Relaxed structures from a DFT study of the hcp Ru(0001) / CsCl-type IrAl(110) junction

They can include metastable forms and reference structures, such as a clean host or a free molecule. Learned potentials proposed many of the starting structures, and made any amorphous part.

The stack (25 Al, 25 Ir and 50 Ru atoms), relaxed in r2SCAN under constraints:
100
Lattice="5.2969 0 0 -1.5403 11.9658 0 0 0 33" pbc="T T F"
Ru -0.032 1.588 6.5
Ru 2.616 1.588 6.5
Ru 1.249 3.981 6.5
Ru 3.897 3.981 6.5
Ru -0.119 6.374 6.5
Ru 2.53 6.374 6.5
Ru 1.162 8.767 6.5
Ru 3.811 8.767 6.5
Ru -0.205 11.16 6.5
Ru 2.443 11.16 6.5
Ru 0.003 0.008 8.631
Ru 2.652 0.008 8.631
Ru 1.284 2.401 8.631
Ru 3.933 2.401 8.631
Ru -0.083 4.794 8.631
Ru 2.565 4.794 8.631
Ru 1.198 7.187 8.631
Ru 3.846 7.187 8.631
Ru -0.169 9.581 8.631
Ru 2.479 9.581 8.631
Ru 1.249 3.973 10.749
Ru 3.902 3.972 10.747
Ru -0.028 1.571 10.753
Ru 2.623 1.571 10.751
Ru -0.124 6.382 10.769
Ru 2.522 6.377 10.765
Ru 1.156 8.774 10.778
Ru 3.804 8.765 10.787
Ru -0.204 11.145 10.776
Ru 2.443 11.155 10.772
Ru 0.008 0.002 12.906
Ru 1.294 2.385 12.851
Ru 3.956 2.381 12.872
Ru -0.086 4.79 12.865
Ru 2.555 4.778 12.853
Ru 1.174 7.199 12.902
Ru 3.817 7.184 12.917
Ru 2.46 9.589 12.931
Ru 1.12 11.954 12.927
Ru -0.192 9.563 12.957
Ru 1.249 3.946 14.917
Ru 3.89 4.019 14.918
Ru -0.006 1.599 14.976
Ru 2.617 1.663 14.952
Ru 2.503 6.28 14.966
Ru -0.169 6.357 14.979
Ru 1.101 8.722 14.998
Ru 2.445 11.198 14.997
Ru 3.767 8.726 15.129
Ru -0.218 11.194 15.071
Al 2.548 0.338 17.198
Al 4.312 2.73 17.189
Al 0.854 5.157 17.203
Al 2.656 7.54 17.237
Ir 5.192 0.301 17.321
Ir 1.669 2.716 17.298
Ir 3.505 5.177 17.308
Ir 0.011 7.586 17.333
Al -0.785 9.934 17.269
Ir 1.86 9.919 17.318
Al 2.589 3.941 19.335
Ir 3.433 1.546 19.398
Al 0.78 1.553 19.364
Ir -0.058 3.942 19.391
Ir 1.756 6.341 19.412
Al 4.411 6.333 19.372
Al 0.934 8.731 19.403
Ir 3.574 8.734 19.438
Ir 0.1 11.122 19.426
Al 2.739 11.127 19.398
Al 2.538 0.361 21.513
Ir 5.186 0.357 21.502
Ir 1.695 2.748 21.493
Al 4.342 2.75 21.498
Al 0.85 5.135 21.501
Ir 3.499 5.137 21.496
Ir 0.016 7.531 21.509
Al 2.664 7.528 21.516
Al -0.815 9.928 21.52
Ir 1.832 9.929 21.514
Al 0.789 1.551 23.611
Ir 3.438 1.551 23.611
Ir -0.048 3.944 23.611
Al 2.6 3.944 23.611
Ir 1.762 6.337 23.611
Al 4.411 6.337 23.611
Al 0.925 8.73 23.611
Ir 3.573 8.73 23.611
Ir 0.087 11.123 23.611
Al 2.735 11.123 23.611
Al 2.532 0.354 25.727
Ir 5.181 0.354 25.727
Ir 1.695 2.747 25.727
Al 4.343 2.747 25.727
Al 0.857 5.14 25.727
Ir 3.505 5.14 25.727
Ir 0.019 7.534 25.727
Al 2.668 7.534 25.727
Al -0.819 9.927 25.727
Ir 1.83 9.927 25.727

The stack (25 Al, 25 Ir and 50 Ru atoms), relaxed in r2SCAN under constraints:
100
Lattice="5.2969 0 0 -1.5403 11.9658 0 0 0 33" pbc="T T F"
Ru -0.032 1.588 6.5
Ru 2.616 1.588 6.5
Ru 1.249 3.981 6.5
Ru 3.897 3.981 6.5
Ru -0.119 6.374 6.5
Ru 2.53 6.374 6.5
Ru 1.162 8.767 6.5
Ru 3.811 8.767 6.5
Ru -0.205 11.16 6.5
Ru 2.443 11.16 6.5
Ru 0.003 0.008 8.631
Ru 2.652 0.008 8.631
Ru 1.284 2.401 8.631
Ru 3.933 2.401 8.631
Ru -0.083 4.794 8.631
Ru 2.565 4.794 8.631
Ru 1.198 7.187 8.631
Ru 3.846 7.187 8.631
Ru -0.169 9.581 8.631
Ru 2.479 9.581 8.631
Ru 2.436 11.148 10.748
Ru -0.04 1.589 10.759
Ru 2.605 1.6 10.756
Ru 1.246 3.977 10.769
Ru 3.893 3.982 10.775
Ru -0.115 6.363 10.763
Ru 2.536 6.371 10.77
Ru 1.164 8.76 10.773
Ru 3.813 8.756 10.759
Ru -0.206 11.161 10.759
Ru 5.285 0.014 12.848
Ru 2.624 0.014 12.892
Ru 1.25 2.395 12.912
Ru 3.912 2.406 12.892
Ru -0.09 4.788 12.907
Ru 2.575 4.779 12.928
Ru 1.213 7.17 12.894
Ru 3.873 7.172 12.915
Ru -0.163 9.589 12.885
Ru 2.481 9.556 12.91
Ru 2.441 11.157 14.932
Ru -0.097 1.578 15.032
Ru 2.582 1.627 14.96
Ru 1.212 3.996 15.01
Ru -0.068 6.338 15.025
Ru 2.554 6.4 14.982
Ru 1.187 8.719 14.989
Ru 3.863 8.765 14.986
Ru -0.234 11.195 14.978
Ru 3.892 3.965 15.053
Al 2.618 0.017 17.078
Al 2.635 9.685 17.083
Al 1.019 2.42 17.227
Al 2.612 4.864 17.206
Al 4.286 7.273 17.245
Ir -0.033 9.654 17.172
Ir 3.715 11.96 17.19
Ir -0.014 4.809 17.34
Ir 3.654 2.36 17.357
Ir 1.673 7.359 17.378
Ir 1.862 10.841 19.34
Ir 1.75 3.667 19.426
Al 4.38 3.676 19.423
Al 0.861 6.049 19.399
Ir 3.512 6.057 19.421
Al -0.775 10.849 19.37
Ir -0.087 1.306 19.52
Al 2.574 1.288 19.456
Ir 0.067 8.428 19.53
Al 2.698 8.436 19.47
Ir 1.656 0.072 21.547
Al 4.291 0.064 21.533
Ir -0.015 4.863 21.539
Al 0.982 9.664 21.54
Ir 3.616 9.656 21.549
Al 0.832 2.473 21.564
Ir 3.469 2.484 21.573
Al 2.633 4.863 21.55
Ir 1.795 7.238 21.574
Al -0.864 7.25 21.563
Ir -0.083 1.274 23.66
Al 2.565 1.274 23.66
Ir 1.728 3.667 23.66
Al 4.376 3.667 23.66
Al 0.89 6.06 23.66
Ir 3.538 6.06 23.66
Ir 0.052 8.453 23.66
Al 2.701 8.453 23.66
Al -0.786 10.846 23.66
Ir 1.863 10.846 23.66
Ir 1.66 0.077 25.776
Al 4.308 0.077 25.776
Al 0.822 2.47 25.776
Ir 3.471 2.47 25.776
Ir -0.016 4.863 25.776
Al 2.633 4.863 25.776
Al -0.853 7.256 25.776
Ir 1.795 7.256 25.776
Al 0.957 9.65 25.776
Ir 3.606 9.65 25.776

One of the parted halves (50 Ru atoms), relaxed in r2SCAN with the first 20 atoms held:
50
Lattice="5.2969 0 0 -1.5403 11.9658 0 0 0 33" pbc="T T F"
Ru -0.032 1.588 6.5
Ru 2.616 1.588 6.5
Ru 1.249 3.981 6.5
Ru 3.897 3.981 6.5
Ru -0.119 6.374 6.5
Ru 2.53 6.374 6.5
Ru 1.162 8.767 6.5
Ru 3.811 8.767 6.5
Ru -0.205 11.16 6.5
Ru 2.443 11.16 6.5
Ru 0.003 0.008 8.631
Ru 2.652 0.008 8.631
Ru 1.284 2.401 8.631
Ru 3.933 2.401 8.631
Ru -0.083 4.794 8.631
Ru 2.565 4.794 8.631
Ru 1.198 7.187 8.631
Ru 3.846 7.187 8.631
Ru -0.169 9.581 8.631
Ru 2.479 9.581 8.631
Ru -0.034 1.583 10.762
Ru 2.615 1.583 10.762
Ru 1.247 3.977 10.762
Ru 3.895 3.977 10.762
Ru -0.121 6.37 10.762
Ru 2.528 6.369 10.762
Ru 1.16 8.763 10.762
Ru 3.809 8.763 10.761
Ru -0.207 11.156 10.762
Ru 2.442 11.156 10.762
Ru 0.002 0.004 12.909
Ru 2.65 0.004 12.91
Ru 1.283 2.398 12.909
Ru 3.932 2.398 12.909
Ru -0.085 4.791 12.909
Ru 2.564 4.791 12.909
Ru 1.196 7.184 12.91
Ru 3.845 7.184 12.909
Ru -0.171 9.577 12.91
Ru 2.478 9.577 12.909
Ru -0.036 1.57 14.96
Ru 2.612 1.571 14.96
Ru 1.244 3.964 14.96
Ru 3.893 3.964 14.96
Ru -0.123 6.358 14.96
Ru 2.526 6.356 14.96
Ru 3.807 8.75 14.961
Ru 1.158 8.751 14.961
Ru -0.21 11.143 14.96
Ru 2.44 11.144 14.961

One of the parted halves (25 Al and 25 Ir atoms), relaxed in r2SCAN with the first 20 atoms held:
50
Lattice="5.2969 0 0 -1.5403 11.9658 0 0 0 33" pbc="T T F"
Al 0.789 1.551 23.611
Ir 3.438 1.551 23.611
Ir -0.048 3.944 23.611
Al 2.6 3.944 23.611
Ir 1.762 6.337 23.611
Al 4.411 6.337 23.611
Al 0.925 8.73 23.611
Ir 3.573 8.73 23.611
Ir 0.087 11.123 23.611
Al 2.735 11.123 23.611
Al 2.532 0.354 25.727
Ir 5.181 0.354 25.727
Ir 1.695 2.747 25.727
Al 4.343 2.747 25.727
Al 0.857 5.14 25.727
Ir 3.505 5.14 25.727
Ir 0.019 7.534 25.727
Al 2.668 7.534 25.727
Al -0.819 9.927 25.727
Ir 1.83 9.927 25.727
Al 2.53 0.357 17.145
Al 4.338 2.75 17.143
Al 0.851 5.143 17.145
Al 2.666 7.536 17.144
Al -0.824 9.93 17.144
Ir 5.178 0.357 17.369
Ir 1.69 2.75 17.369
Ir 3.5 5.142 17.37
Ir 0.017 7.538 17.369
Ir 1.825 9.928 17.37
Al 0.786 1.553 19.353
Ir 3.434 1.553 19.44
Ir -0.053 3.946 19.439
Al 2.596 3.946 19.353
Ir 1.759 6.339 19.44
Al 4.407 6.339 19.352
Al 0.922 8.732 19.354
Ir 3.57 8.732 19.44
Ir 0.084 11.126 19.44
Al 2.732 11.126 19.353
Al 2.531 0.355 21.504
Ir 5.179 0.355 21.509
Ir 1.693 2.748 21.509
Al 4.341 2.748 21.504
Al 0.855 5.141 21.504
Ir 3.504 5.141 21.508
Ir 0.017 7.535 21.508
Al 2.666 7.535 21.504
Al -0.82 9.928 21.504
Ir 1.829 9.928 21.509
